Relaxed structures from a DFT study of the fcc Al(111) / 8 O atoms per nm² / fcc Al(111) junction

They can include metastable forms and reference structures, such as a clean host or a free molecule. Learned potentials proposed many of the starting structures, and made any amorphous part.

The stack (Al90O5), relaxed in r2SCAN under constraints:
95
Lattice="8.4739 0 0 -4.237 7.3387 0 0 0 35" pbc="T T F"
Al 0 1.631 6.5
Al 2.825 1.631 6.5
Al 5.649 1.631 6.5
Al -1.412 4.077 6.5
Al 1.412 4.077 6.5
Al 4.237 4.077 6.5
Al -2.825 6.523 6.5
Al 0 6.523 6.5
Al 2.825 6.523 6.5
Al 1.412 0.815 8.806
Al 4.237 0.815 8.806
Al 7.062 0.815 8.806
Al 0 3.262 8.806
Al 2.825 3.262 8.806
Al 5.649 3.262 8.806
Al -1.412 5.708 8.806
Al 1.412 5.708 8.806
Al 4.237 5.708 8.806
Al -0.001 0.003 11.099
Al 2.82 0.004 11.099
Al 5.651 0.006 11.097
Al 1.41 2.448 11.094
Al -1.415 2.451 11.097
Al 4.238 2.452 11.099
Al -2.824 4.898 11.097
Al -0.002 4.892 11.099
Al 2.827 4.896 11.1
Al 0 1.637 13.398
Al 2.827 1.635 13.39
Al 5.657 1.649 13.401
Al -1.421 4.084 13.407
Al 1.414 4.088 13.396
Al 4.252 4.095 13.409
Al -2.83 6.521 13.41
Al 0.004 6.531 13.387
Al 2.837 6.535 13.405
Al 1.402 0.791 15.707
Al 4.248 0.81 15.707
Al -0.025 3.261 15.703
Al 2.859 3.281 15.701
Al -1.444 5.688 15.741
Al 1.411 5.719 15.706
Al 7.056 0.809 15.76
Al 5.648 3.257 15.79
Al 4.237 5.714 15.793
O 4.195 0.795 17.645
O 1.452 0.872 17.634
O 2.779 3.233 17.646
O 0.068 3.264 17.628
O 1.377 5.675 17.646
Al -2.818 4.896 18.306
Al 5.767 0.063 18.413
Al 7.017 2.444 18.421
Al 4.342 2.51 18.438
Al 2.931 4.945 18.448
Al 4.216 7.288 18.412
Al -0.102 4.92 18.523
Al -1.437 7.235 18.527
Al 1.41 2.445 18.623
Al -0.05 1.598 20.762
Al 2.833 1.606 20.782
Al 5.632 1.617 20.772
Al -1.46 4.047 20.77
Al 1.399 4.095 20.781
Al 4.23 4.068 20.769
Al -2.868 6.49 20.772
Al -0.015 6.51 20.779
Al 2.806 6.511 20.773
Al 1.387 0.788 23.07
Al 4.216 0.784 23.084
Al 7.031 0.788 23.095
Al -0.021 3.234 23.062
Al 2.799 3.238 23.071
Al 5.622 3.233 23.099
Al -1.434 5.683 23.09
Al 1.386 5.688 23.086
Al 4.21 5.68 23.099
Al 1.381 2.427 25.4
Al 4.206 2.427 25.4
Al 7.031 2.427 25.4
Al -0.031 4.873 25.4
Al 2.794 4.873 25.4
Al 5.618 4.873 25.4
Al -1.443 7.32 25.4
Al 1.381 7.32 25.4
Al 4.206 7.32 25.4
Al -0.031 1.612 27.706
Al 2.794 1.612 27.706
Al 5.618 1.612 27.706
Al -1.443 4.058 27.706
Al 1.381 4.058 27.706
Al 4.206 4.058 27.706
Al -2.856 6.504 27.706
Al -0.031 6.504 27.706
Al 2.794 6.504 27.706

The stack (Al89O5), relaxed in r2SCAN under constraints:
94
Lattice="8.4739 0 0 -4.237 7.3387 0 0 0 35" pbc="T T F"
Al 0 1.631 6.5
Al 2.825 1.631 6.5
Al 5.649 1.631 6.5
Al -1.412 4.077 6.5
Al 1.412 4.077 6.5
Al 4.237 4.077 6.5
Al -2.825 6.523 6.5
Al 0 6.523 6.5
Al 2.825 6.523 6.5
Al 1.412 0.815 8.806
Al 4.237 0.815 8.806
Al 7.062 0.815 8.806
Al 0 3.262 8.806
Al 2.825 3.262 8.806
Al 5.649 3.262 8.806
Al -1.412 5.708 8.806
Al 1.412 5.708 8.806
Al 4.237 5.708 8.806
Al -0.001 0.002 11.098
Al 2.824 0.004 11.094
Al 5.651 0.003 11.097
Al -1.415 2.449 11.097
Al 4.239 2.446 11.097
Al 1.415 2.452 11.087
Al -2.826 4.896 11.091
Al -0.001 4.896 11.094
Al 2.824 4.897 11.1
Al 0.011 1.646 13.384
Al 2.812 1.633 13.389
Al 5.648 1.646 13.418
Al -1.408 4.087 13.401
Al 1.404 4.069 13.389
Al 4.24 4.082 13.396
Al -2.82 6.533 13.398
Al -0.007 6.522 13.397
Al 2.83 6.52 13.414
Al 4.206 0.81 15.676
Al 7.103 0.839 15.679
Al 2.774 3.229 15.717
Al 5.648 3.289 15.736
Al 1.391 5.674 15.679
Al 4.264 5.691 15.729
Al 1.414 0.812 15.757
Al 0.005 3.264 15.758
Al -1.414 5.703 15.771
O 5.619 3.109 17.544
O 4.091 5.753 17.535
O 4.285 0.8 17.589
O 7.019 0.788 17.607
O 1.425 5.748 17.596
Al 1.411 2.444 18.279
Al -0.129 4.881 18.283
Al -1.481 7.238 18.283
Al -1.355 2.537 18.357
Al 4.167 2.502 18.412
Al 2.846 4.808 18.421
Al -4.129 7.336 18.353
Al 1.406 7.332 18.555
Al -0.019 1.611 20.678
Al 2.783 1.586 20.667
Al 5.627 1.64 20.72
Al 1.363 4.049 20.676
Al -1.448 4.072 20.676
Al 4.212 4.058 20.717
Al -2.845 6.483 20.674
Al -0.065 6.477 20.686
Al 2.825 6.49 20.715
Al 1.384 0.781 22.989
Al 4.213 0.783 22.981
Al 7.037 0.787 22.991
Al -0.026 3.23 22.988
Al 2.793 3.229 22.986
Al 5.627 3.233 23.014
Al -1.438 5.677 23.015
Al 1.386 5.678 22.986
Al 4.214 5.678 23.008
Al 1.383 2.416 25.305
Al 4.208 2.416 25.305
Al 7.033 2.416 25.305
Al -0.029 4.862 25.305
Al 2.796 4.862 25.305
Al 5.62 4.862 25.305
Al -1.441 7.309 25.305
Al 1.383 7.309 25.305
Al 4.208 7.309 25.305
Al -0.029 1.601 27.611
Al 2.796 1.601 27.611
Al 5.62 1.601 27.611
Al -1.441 4.047 27.611
Al 1.383 4.047 27.611
Al 4.208 4.047 27.611
Al -2.854 6.493 27.611
Al -0.029 6.493 27.611
Al 2.796 6.493 27.611

The stack (Al89O5), relaxed in r2SCAN under constraints:
94
Lattice="8.4739 0 0 -4.237 7.3387 0 0 0 35" pbc="T T F"
Al 0 1.631 6.5
Al 2.825 1.631 6.5
Al 5.649 1.631 6.5
Al -1.412 4.077 6.5
Al 1.412 4.077 6.5
Al 4.237 4.077 6.5
Al -2.825 6.523 6.5
Al 0 6.523 6.5
Al 2.825 6.523 6.5
Al 1.412 0.815 8.806
Al 4.237 0.815 8.806
Al 7.062 0.815 8.806
Al 0 3.262 8.806
Al 2.825 3.262 8.806
Al 5.649 3.262 8.806
Al -1.412 5.708 8.806
Al 1.412 5.708 8.806
Al 4.237 5.708 8.806
Al -0.003 0.004 11.098
Al 2.824 0.006 11.088
Al 5.652 0.002 11.099
Al 4.239 2.447 11.1
Al 7.059 2.448 11.094
Al 1.412 2.451 11.093
Al -2.825 4.895 11.095
Al 0.001 4.894 11.094
Al 2.821 4.897 11.103
Al 0.006 1.645 13.404
Al 2.812 1.63 13.385
Al 5.65 1.638 13.412
Al -1.405 4.08 13.402
Al 1.396 4.069 13.404
Al 4.244 4.077 13.404
Al -2.82 6.534 13.382
Al -0.003 6.523 13.385
Al 2.824 6.532 13.42
Al 4.198 0.805 15.674
Al 7.101 0.858 15.737
Al 2.776 3.241 15.694
Al 5.663 3.262 15.742
Al -1.415 5.698 15.73
Al 1.394 5.673 15.695
Al 4.254 5.702 15.694
Al 1.423 0.811 15.752
Al 0.003 3.267 15.794
O 7.042 0.683 17.547
O 4.306 0.818 17.589
O 5.469 3.299 17.557
O 1.424 5.744 17.616
O 4.203 5.695 17.622
Al 0.077 0.115 18.345
Al 1.404 2.453 18.263
Al -0.045 4.744 18.31
Al -2.704 4.891 18.347
Al -1.452 7.321 18.376
Al 5.7 0.039 18.526
Al 4.173 2.472 18.482
Al 2.799 4.809 18.491
Al -0.036 1.628 20.669
Al 2.767 1.603 20.709
Al -1.441 4.036 20.687
Al 1.35 4.03 20.716
Al 4.213 4.06 20.738
Al -2.852 6.501 20.703
Al -0.044 6.48 20.694
Al 2.818 6.502 20.734
Al 5.62 1.633 20.759
Al 1.379 0.785 23.013
Al 4.204 0.779 22.998
Al 7.041 0.782 23.023
Al -0.028 3.226 23.033
Al 2.795 3.23 23.021
Al 5.621 3.24 23.033
Al -1.44 5.674 23.008
Al 1.382 5.677 23.007
Al 4.214 5.677 23.023
Al 1.379 2.413 25.327
Al 4.204 2.413 25.327
Al 7.028 2.413 25.327
Al -0.033 4.859 25.327
Al 2.792 4.859 25.327
Al 5.616 4.859 25.327
Al -1.445 7.305 25.327
Al 1.379 7.305 25.327
Al 4.204 7.305 25.327
Al -0.033 1.598 27.633
Al 2.792 1.598 27.633
Al 5.616 1.598 27.633
Al -1.445 4.044 27.633
Al 1.379 4.044 27.633
Al 4.204 4.044 27.633
Al -2.858 6.49 27.633
Al -0.033 6.49 27.633
Al 2.792 6.49 27.633

The stack (Al88O5), relaxed in r2SCAN under constraints:
93
Lattice="8.4739 0 0 -4.237 7.3387 0 0 0 35" pbc="T T F"
Al 0 1.631 6.5
Al 2.825 1.631 6.5
Al 5.649 1.631 6.5
Al -1.412 4.077 6.5
Al 1.412 4.077 6.5
Al 4.237 4.077 6.5
Al -2.825 6.523 6.5
Al 0 6.523 6.5
Al 2.825 6.523 6.5
Al 1.412 0.815 8.806
Al 4.237 0.815 8.806
Al 7.062 0.815 8.806
Al 0 3.262 8.806
Al 2.825 3.262 8.806
Al 5.649 3.262 8.806
Al -1.412 5.708 8.806
Al 1.412 5.708 8.806
Al 4.237 5.708 8.806
Al 2.829 0.002 11.101
Al 5.641 -0.001 11.099
Al 8.471 0 11.088
Al -1.417 2.454 11.082
Al 1.415 2.455 11.089
Al 4.233 2.453 11.097
Al -0.001 4.902 11.101
Al 2.825 4.892 11.101
Al 5.645 4.893 11.099
Al -0.005 1.639 13.357
Al 2.826 1.631 13.397
Al 5.644 1.635 13.388
Al -1.415 4.091 13.389
Al 1.406 4.09 13.401
Al 4.231 4.089 13.432
Al -2.821 6.532 13.4
Al -0.009 6.535 13.44
Al 2.819 6.532 13.406
Al 1.427 0.799 15.711
Al 7.067 0.811 15.701
Al 2.79 3.232 15.704
Al 5.669 3.246 15.704
Al -0.001 3.251 15.69
Al 1.354 5.74 15.744
Al 4.242 5.749 15.717
Al 4.221 0.79 15.757
Al -1.401 5.728 15.763
O 2.806 3.314 17.532
O 5.637 3.259 17.548
O 4.174 5.693 17.55
O 0.003 3.219 17.625
O 7.088 0.823 17.653
Al -1.385 7.33 18.234
Al 4.225 4.076 18.321
Al 0.001 4.99 18.298
Al 1.314 7.263 18.277
Al 1.541 2.403 18.437
Al -4.121 7.256 18.431
Al 6.963 2.503 18.499
Al 0.061 1.606 20.724
Al 2.908 1.604 20.688
Al 5.672 1.594 20.729
Al -1.356 4.094 20.709
Al 1.466 4.084 20.701
Al -2.748 6.483 20.686
Al 0.051 6.508 20.705
Al 2.859 6.483 20.725
Al 4.293 4.057 20.861
Al 1.465 0.795 23.01
Al 4.283 0.779 23.046
Al 7.118 0.796 23.014
Al 0.054 3.238 22.997
Al 2.857 3.221 23.041
Al -1.355 5.691 23.046
Al 1.46 5.683 23.039
Al 5.723 3.23 23.051
Al 4.29 5.706 23.054
Al -1.359 2.428 25.346
Al 1.466 2.428 25.346
Al 4.291 2.428 25.346
Al -2.771 4.874 25.346
Al 0.054 4.874 25.346
Al 2.878 4.874 25.346
Al -4.183 7.32 25.346
Al -1.359 7.32 25.346
Al 1.466 7.32 25.346
Al 0.054 1.612 27.653
Al 2.878 1.612 27.653
Al 5.703 1.612 27.653
Al -1.359 4.059 27.653
Al 1.466 4.059 27.653
Al 4.291 4.059 27.653
Al -2.771 6.505 27.653
Al 0.054 6.505 27.653
Al 2.878 6.505 27.653

The stack (Al90O5), relaxed in r2SCAN under constraints:
95
Lattice="8.4739 0 0 -4.237 7.3387 0 0 0 35" pbc="T T F"
Al 0 1.631 6.5
Al 2.825 1.631 6.5
Al 5.649 1.631 6.5
Al -1.412 4.077 6.5
Al 1.412 4.077 6.5
Al 4.237 4.077 6.5
Al -2.825 6.523 6.5
Al 0 6.523 6.5
Al 2.825 6.523 6.5
Al 1.412 0.815 8.806
Al 4.237 0.815 8.806
Al 7.062 0.815 8.806
Al 0 3.262 8.806
Al 2.825 3.262 8.806
Al 5.649 3.262 8.806
Al -1.412 5.708 8.806
Al 1.412 5.708 8.806
Al 4.237 5.708 8.806
Al 0.004 0.009 11.099
Al 2.822 0.005 11.095
Al 5.648 0.007 11.094
Al 1.411 2.449 11.102
Al 4.237 2.448 11.098
Al -1.41 2.458 11.105
Al -2.817 4.9 11.101
Al -0.004 4.896 11.1
Al 2.824 4.895 11.093
Al 2.824 1.637 13.407
Al 5.655 1.646 13.393
Al 0.005 1.653 13.412
Al -1.403 4.09 13.436
Al 1.408 4.079 13.401
Al 4.243 4.089 13.392
Al -2.813 6.534 13.41
Al -0.008 6.532 13.403
Al 2.829 6.534 13.375
Al 4.233 0.824 15.708
Al 7.071 0.829 15.706
Al 2.828 3.257 15.707
Al 1.384 5.693 15.702
Al 4.25 5.713 15.705
Al 1.401 0.816 15.755
Al -0.022 3.259 15.805
Al 5.686 3.285 15.765
Al -1.423 5.696 15.804
O 7.03 0.741 17.639
O 4.258 0.836 17.638
O 2.85 3.273 17.639
O 1.449 5.73 17.645
O 4.158 5.717 17.636
Al -1.395 2.525 18.319
Al -2.754 4.868 18.336
Al -0.076 4.85 18.387
Al 0.108 0.062 18.459
Al 1.35 2.425 18.457
Al 4.321 2.497 18.545
Al -1.461 7.297 18.458
Al 2.813 4.88 18.603
Al 1.392 7.338 18.603
Al -0.032 1.623 20.78
Al 2.796 1.615 20.756
Al 5.649 1.64 20.787
Al 1.355 4.047 20.768
Al -1.437 4.063 20.785
Al 4.245 4.073 20.789
Al -2.845 6.494 20.779
Al -0.053 6.487 20.765
Al 2.816 6.52 20.795
Al 1.385 0.788 23.09
Al 4.214 0.79 23.072
Al 7.035 0.794 23.091
Al -0.026 3.237 23.108
Al 2.8 3.24 23.078
Al 5.623 3.239 23.109
Al -1.439 5.684 23.109
Al 1.391 5.681 23.079
Al 4.208 5.682 23.091
Al 1.383 2.43 25.41
Al 4.208 2.43 25.41
Al 7.033 2.43 25.41
Al -0.029 4.876 25.41
Al 2.796 4.876 25.41
Al 5.62 4.876 25.41
Al -1.441 7.322 25.41
Al 1.383 7.322 25.41
Al 4.208 7.322 25.41
Al -0.029 1.614 27.716
Al 2.796 1.614 27.716
Al 5.62 1.614 27.716
Al -1.441 4.06 27.716
Al 1.383 4.06 27.716
Al 4.208 4.06 27.716
Al -2.854 6.507 27.716
Al -0.029 6.507 27.716
Al 2.796 6.507 27.716

The stack (Al90O5), relaxed in r2SCAN under constraints:
95
Lattice="8.4739 0 0 -4.237 7.3387 0 0 0 35" pbc="T T F"
Al 0 1.631 6.5
Al 2.825 1.631 6.5
Al 5.649 1.631 6.5
Al -1.412 4.077 6.5
Al 1.412 4.077 6.5
Al 4.237 4.077 6.5
Al -2.825 6.523 6.5
Al 0 6.523 6.5
Al 2.825 6.523 6.5
Al 1.412 0.815 8.806
Al 4.237 0.815 8.806
Al 7.062 0.815 8.806
Al 0 3.262 8.806
Al 2.825 3.262 8.806
Al 5.649 3.262 8.806
Al -1.412 5.708 8.806
Al 1.412 5.708 8.806
Al 4.237 5.708 8.806
Al -0.002 0.004 11.097
Al 2.826 0.005 11.096
Al 5.653 0.005 11.102
Al -1.413 2.447 11.103
Al 1.412 2.446 11.099
Al 4.24 2.454 11.105
Al 0 4.894 11.096
Al 2.832 4.897 11.102
Al 5.646 4.895 11.101
Al 0 1.635 13.409
Al 2.827 1.641 13.394
Al 5.652 1.649 13.412
Al -1.416 4.075 13.4
Al 1.413 4.083 13.393
Al 4.245 4.087 13.433
Al -2.833 6.529 13.4
Al 0.001 6.531 13.391
Al 2.833 6.534 13.409
Al 1.406 0.814 15.722
Al 4.238 0.829 15.721
Al -0.002 3.257 15.722
Al -1.446 5.688 15.713
Al 1.421 5.706 15.718
Al 7.041 0.809 15.764
Al 2.852 3.28 15.752
Al 5.62 3.253 15.802
Al 4.218 5.69 15.795
O 1.431 0.821 17.66
O 4.184 0.758 17.656
O 0.012 3.281 17.662
O -1.391 5.724 17.664
O 1.336 5.697 17.652
Al 4.211 4.067 18.346
Al -0.132 1.56 18.453
Al 5.651 1.674 18.456
Al -1.533 4.016 18.483
Al -2.944 6.452 18.477
Al 2.851 6.517 18.463
Al 2.827 1.72 18.553
Al 1.49 4.04 18.551
Al -0.017 6.515 18.638
Al -0.003 0.005 20.81
Al 2.797 0.014 20.805
Al 5.676 0.021 20.793
Al 1.406 2.448 20.808
Al -1.414 2.451 20.811
Al 4.256 2.467 20.804
Al -0.007 4.866 20.805
Al 2.85 4.91 20.803
Al 5.636 4.891 20.803
Al 1.413 0.838 23.117
Al 4.239 0.832 23.102
Al 7.07 0.833 23.13
Al 0.006 3.274 23.119
Al 2.824 3.276 23.126
Al 5.655 3.279 23.134
Al -1.406 5.724 23.104
Al 1.41 5.726 23.096
Al 4.243 5.727 23.134
Al 0.009 1.642 25.436
Al 2.833 1.642 25.436
Al 5.658 1.642 25.436
Al -1.404 4.088 25.436
Al 1.421 4.088 25.436
Al 4.246 4.088 25.436
Al -2.816 6.534 25.436
Al 0.009 6.534 25.436
Al 2.833 6.534 25.436
Al 0.009 0.011 27.742
Al 2.833 0.011 27.742
Al 5.658 0.011 27.742
Al -1.404 2.457 27.742
Al 1.421 2.457 27.742
Al 4.246 2.457 27.742
Al -2.816 4.903 27.742
Al 0.009 4.903 27.742
Al 2.833 4.903 27.742

The stack (Al89O5), relaxed in r2SCAN under constraints:
94
Lattice="8.4739 0 0 -4.237 7.3387 0 0 0 35" pbc="T T F"
Al 0 1.631 6.5
Al 2.825 1.631 6.5
Al 5.649 1.631 6.5
Al -1.412 4.077 6.5
Al 1.412 4.077 6.5
Al 4.237 4.077 6.5
Al -2.825 6.523 6.5
Al 0 6.523 6.5
Al 2.825 6.523 6.5
Al 1.412 0.815 8.806
Al 4.237 0.815 8.806
Al 7.062 0.815 8.806
Al 0 3.262 8.806
Al 2.825 3.262 8.806
Al 5.649 3.262 8.806
Al -1.412 5.708 8.806
Al 1.412 5.708 8.806
Al 4.237 5.708 8.806
Al 0.001 0.005 11.094
Al 5.648 0.004 11.097
Al -1.411 2.448 11.1
Al 1.408 2.448 11.096
Al 4.242 2.454 11.098
Al -2.826 4.895 11.096
Al 0 4.893 11.095
Al 2.83 4.894 11.097
Al -1.41 7.338 11.092
Al -0.002 1.637 13.415
Al 2.825 1.63 13.366
Al 5.649 1.647 13.4
Al -1.419 4.071 13.413
Al 1.404 4.073 13.395
Al 4.246 4.079 13.41
Al -2.828 6.522 13.408
Al -0.008 6.524 13.403
Al 2.831 6.531 13.387
Al 1.407 0.815 15.698
Al 4.243 0.837 15.697
Al 7.035 0.808 15.734
Al 2.864 3.272 15.687
Al -1.453 5.666 15.742
Al 1.432 5.711 15.681
Al 5.618 3.249 15.802
Al -0.017 3.261 15.75
Al 4.208 5.684 15.755
O 1.427 0.815 17.628
O 4.212 0.774 17.626
O 0.167 3.21 17.565
O 1.333 5.694 17.601
O -1.412 5.832 17.557
Al 5.679 1.772 18.335
Al 4.226 4.062 18.293
Al -0.132 1.622 18.375
Al -2.916 6.398 18.373
Al 2.846 6.533 18.405
Al 2.832 1.699 18.509
Al 1.455 4.041 18.505
Al -0.065 6.476 18.536
Al 0.01 0.012 20.727
Al 2.814 0.009 20.748
Al 5.674 0.032 20.713
Al -1.403 2.478 20.709
Al 4.28 2.48 20.736
Al -2.808 4.883 20.69
Al 2.863 4.907 20.731
Al 1.418 2.45 20.757
Al 0.01 4.88 20.771
Al 1.418 0.835 23.042
Al 4.248 0.835 23.026
Al 7.07 0.837 23.028
Al 2.835 3.282 23.042
Al -1.409 5.731 23.041
Al 1.425 5.733 23.016
Al 4.251 5.727 23.033
Al 0.01 3.273 23.051
Al 5.658 3.285 23.053
Al 0.014 1.653 25.346
Al 2.839 1.653 25.346
Al 5.663 1.653 25.346
Al -1.398 4.099 25.346
Al 1.427 4.099 25.346
Al 4.251 4.099 25.346
Al -2.81 6.545 25.346
Al 0.014 6.545 25.346
Al 2.839 6.545 25.346
Al 0.014 0.022 27.653
Al 2.839 0.022 27.653
Al 5.663 0.022 27.653
Al -1.398 2.468 27.653
Al 1.427 2.468 27.653
Al 4.251 2.468 27.653
Al -2.81 4.915 27.653
Al 0.014 4.915 27.653
Al 2.839 4.915 27.653

The stack (Al89O5), relaxed in r2SCAN under constraints:
94
Lattice="8.4739 0 0 -4.237 7.3387 0 0 0 35" pbc="T T F"
Al 0 1.631 6.5
Al 2.825 1.631 6.5
Al 5.649 1.631 6.5
Al -1.412 4.077 6.5
Al 1.412 4.077 6.5
Al 4.237 4.077 6.5
Al -2.825 6.523 6.5
Al 0 6.523 6.5
Al 2.825 6.523 6.5
Al 1.412 0.815 8.806
Al 4.237 0.815 8.806
Al 7.062 0.815 8.806
Al 0 3.262 8.806
Al 2.825 3.262 8.806
Al 5.649 3.262 8.806
Al -1.412 5.708 8.806
Al 1.412 5.708 8.806
Al 4.237 5.708 8.806
Al -0.002 0.002 11.097
Al 2.82 0.003 11.093
Al 5.65 0.006 11.095
Al 1.409 2.448 11.098
Al -1.415 2.451 11.092
Al 4.238 2.451 11.094
Al -2.825 4.894 11.098
Al 0.001 4.889 11.1
Al 2.822 4.894 11.101
Al -0.001 1.64 13.403
Al 2.827 1.64 13.384
Al 5.656 1.646 13.393
Al -1.417 4.079 13.411
Al 1.406 4.081 13.431
Al 4.252 4.091 13.408
Al -2.825 6.52 13.394
Al 0.007 6.53 13.379
Al 2.835 6.534 13.402
Al 1.408 0.783 15.683
Al 4.254 0.815 15.685
Al 7.065 0.793 15.748
Al 2.863 3.281 15.704
Al -1.444 5.698 15.723
Al 1.414 5.719 15.711
Al -0.057 3.247 15.758
Al 5.644 3.269 15.79
Al 4.242 5.711 15.761
O 4.212 0.801 17.61
O 1.447 0.867 17.607
O 2.801 3.219 17.649
O 0.128 3.308 17.566
O 1.385 5.702 17.652
Al 5.87 0.14 18.289
Al -2.805 4.873 18.285
Al 4.43 2.534 18.353
Al 4.247 7.246 18.381
Al -0.119 4.861 18.452
Al 2.906 4.922 18.456
Al -1.415 7.238 18.491
Al 1.347 2.452 18.552
Al 5.676 1.606 20.646
Al -0.026 1.582 20.733
Al 2.841 1.606 20.742
Al -1.445 4.024 20.71
Al 4.248 4.043 20.733
Al -2.853 6.471 20.741
Al 0.004 6.495 20.734
Al 2.817 6.502 20.746
Al 1.4 4.069 20.753
Al 1.412 0.77 23.014
Al 4.242 0.775 23.007
Al 7.049 0.771 23.043
Al -0.002 3.221 23.033
Al 2.822 3.217 23.03
Al 5.643 3.21 23.037
Al -1.416 5.664 23.032
Al 1.407 5.67 23.044
Al 4.23 5.663 23.05
Al 1.407 2.407 25.344
Al 4.231 2.407 25.344
Al 7.056 2.407 25.344
Al -0.006 4.853 25.344
Al 2.819 4.853 25.344
Al 5.644 4.853 25.344
Al -1.418 7.299 25.344
Al 1.407 7.299 25.344
Al 4.231 7.299 25.344
Al -0.006 1.591 27.651
Al 2.819 1.591 27.651
Al 5.644 1.591 27.651
Al -1.418 4.038 27.651
Al 1.407 4.038 27.651
Al 4.231 4.038 27.651
Al -2.83 6.484 27.651
Al -0.006 6.484 27.651
Al 2.819 6.484 27.651

The stack (Al88O5), relaxed in r2SCAN under constraints:
93
Lattice="8.4739 0 0 -4.237 7.3387 0 0 0 35" pbc="T T F"
Al 0 1.631 6.5
Al 2.825 1.631 6.5
Al 5.649 1.631 6.5
Al -1.412 4.077 6.5
Al 1.412 4.077 6.5
Al 4.237 4.077 6.5
Al -2.825 6.523 6.5
Al 0 6.523 6.5
Al 2.825 6.523 6.5
Al 1.412 0.815 8.806
Al 4.237 0.815 8.806
Al 7.062 0.815 8.806
Al 0 3.262 8.806
Al 2.825 3.262 8.806
Al 5.649 3.262 8.806
Al -1.412 5.708 8.806
Al 1.412 5.708 8.806
Al 4.237 5.708 8.806
Al 0.001 0.005 11.093
Al 2.828 0.001 11.108
Al 5.645 0.002 11.099
Al -1.41 2.448 11.102
Al 1.412 2.45 11.091
Al 4.24 2.449 11.093
Al -2.82 4.89 11.092
Al -0.003 4.896 11.098
Al 2.827 4.888 11.088
Al -0.001 1.636 13.405
Al 2.827 1.632 13.392
Al 5.648 1.635 13.413
Al -1.411 4.089 13.412
Al 1.412 4.084 13.385
Al 4.234 4.087 13.395
Al -2.82 6.528 13.393
Al -0.007 6.532 13.417
Al 2.827 6.524 13.387
Al 1.454 0.781 15.725
Al 7.063 0.778 15.721
Al 2.815 3.243 15.698
Al 0.023 3.268 15.711
Al 5.637 3.267 15.712
Al 1.374 5.726 15.72
Al 4.244 5.72 15.707
Al 4.216 0.786 15.761
Al -1.404 5.731 15.768
O 0.014 3.201 17.542
O 7.112 0.816 17.557
O 2.815 3.293 17.631
O 5.653 3.252 17.556
O 4.2 5.691 17.657
Al -0.036 6.522 18.246
Al 2.818 1.525 18.319
Al 7.067 2.434 18.325
Al -2.735 6.587 18.293
Al 2.703 6.596 18.448
Al 4.329 4.011 18.507
Al 1.279 4.107 18.453
Al 2.774 0.004 20.722
Al 5.572 0.03 20.7
Al 8.44 0.03 20.733
Al 1.359 2.428 20.713
Al 4.18 2.419 20.72
Al -0.084 4.908 20.702
Al 2.763 4.905 20.736
Al 5.625 4.918 20.736
Al 7.006 2.455 20.868
Al 2.77 3.273 23.009
Al 1.36 5.717 23.022
Al 4.181 5.716 23.025
Al 1.364 0.828 23.052
Al 4.179 0.821 23.058
Al 7.008 0.807 23.064
Al -0.033 3.29 23.051
Al 5.576 3.282 23.061
Al -1.459 5.731 23.058
Al -0.053 1.638 25.358
Al 2.771 1.638 25.358
Al 5.596 1.638 25.358
Al -1.466 4.084 25.358
Al 1.359 4.084 25.358
Al 4.184 4.084 25.358
Al -2.878 6.53 25.358
Al -0.053 6.53 25.358
Al 2.771 6.53 25.358
Al 2.771 0.007 27.664
Al 5.596 0.007 27.664
Al 8.421 0.007 27.664
Al 1.359 2.453 27.664
Al 4.184 2.453 27.664
Al 7.008 2.453 27.664
Al -0.053 4.899 27.664
Al 2.771 4.899 27.664
Al 5.596 4.899 27.664

The stack (Al89O5), relaxed in r2SCAN under constraints:
94
Lattice="8.4739 0 0 -4.237 7.3387 0 0 0 35" pbc="T T F"
Al 0 1.631 6.5
Al 2.825 1.631 6.5
Al 5.649 1.631 6.5
Al -1.412 4.077 6.5
Al 1.412 4.077 6.5
Al 4.237 4.077 6.5
Al -2.825 6.523 6.5
Al 0 6.523 6.5
Al 2.825 6.523 6.5
Al 1.412 0.815 8.806
Al 4.237 0.815 8.806
Al 7.062 0.815 8.806
Al 0 3.262 8.806
Al 2.825 3.262 8.806
Al 5.649 3.262 8.806
Al -1.412 5.708 8.806
Al 1.412 5.708 8.806
Al 4.237 5.708 8.806
Al 0.002 0.005 11.1
Al 2.825 0.002 11.094
Al 5.653 0.003 11.095
Al 1.412 2.448 11.09
Al 4.239 2.447 11.092
Al -1.41 2.456 11.101
Al -2.819 4.897 11.093
Al -0.003 4.896 11.095
Al 2.827 4.896 11.096
Al 2.823 1.634 13.387
Al 5.656 1.645 13.393
Al 0.006 1.651 13.393
Al -1.406 4.089 13.425
Al 1.408 4.077 13.384
Al 4.242 4.089 13.389
Al -2.815 6.531 13.409
Al -0.011 6.527 13.401
Al 2.834 6.524 13.405
Al 1.401 0.821 15.728
Al 4.226 0.822 15.685
Al 7.072 0.83 15.689
Al 2.817 3.249 15.676
Al 1.375 5.687 15.685
Al 4.281 5.693 15.747
Al -0.024 3.259 15.774
Al 5.679 3.267 15.75
Al -1.425 5.7 15.802
O 4.236 0.832 17.61
O 7.012 0.769 17.613
O 2.861 3.285 17.602
O 1.416 5.722 17.62
O 4.09 5.76 17.558
Al -1.478 2.59 18.213
Al -0.176 4.885 18.296
Al 0.105 0.015 18.373
Al 1.33 2.438 18.404
Al -1.494 7.239 18.353
Al 4.35 2.526 18.453
Al 2.853 4.907 18.526
Al 1.377 7.336 18.557
Al -0.071 1.624 20.703
Al 2.771 1.601 20.687
Al 5.611 1.635 20.746
Al -1.493 4.066 20.671
Al 1.319 4.06 20.697
Al -2.881 6.494 20.714
Al -0.095 6.475 20.707
Al 4.2 4.066 20.75
Al 2.783 6.513 20.751
Al 1.355 0.787 23.009
Al 4.182 0.783 23.007
Al 7.006 0.789 23.025
Al -0.059 3.234 23.016
Al 2.762 3.234 22.998
Al 5.599 3.231 23.04
Al -1.468 5.671 23.036
Al 1.355 5.677 23.014
Al 4.176 5.684 23.034
Al 1.351 2.418 25.331
Al 4.176 2.418 25.331
Al 7 2.418 25.331
Al -0.061 4.864 25.331
Al 2.763 4.864 25.331
Al 5.588 4.864 25.331
Al -1.474 7.311 25.331
Al 1.351 7.311 25.331
Al 4.176 7.311 25.331
Al -0.061 1.603 27.637
Al 2.763 1.603 27.637
Al 5.588 1.603 27.637
Al -1.474 4.049 27.637
Al 1.351 4.049 27.637
Al 4.176 4.049 27.637
Al -2.886 6.495 27.637
Al -0.061 6.495 27.637
Al 2.763 6.495 27.637
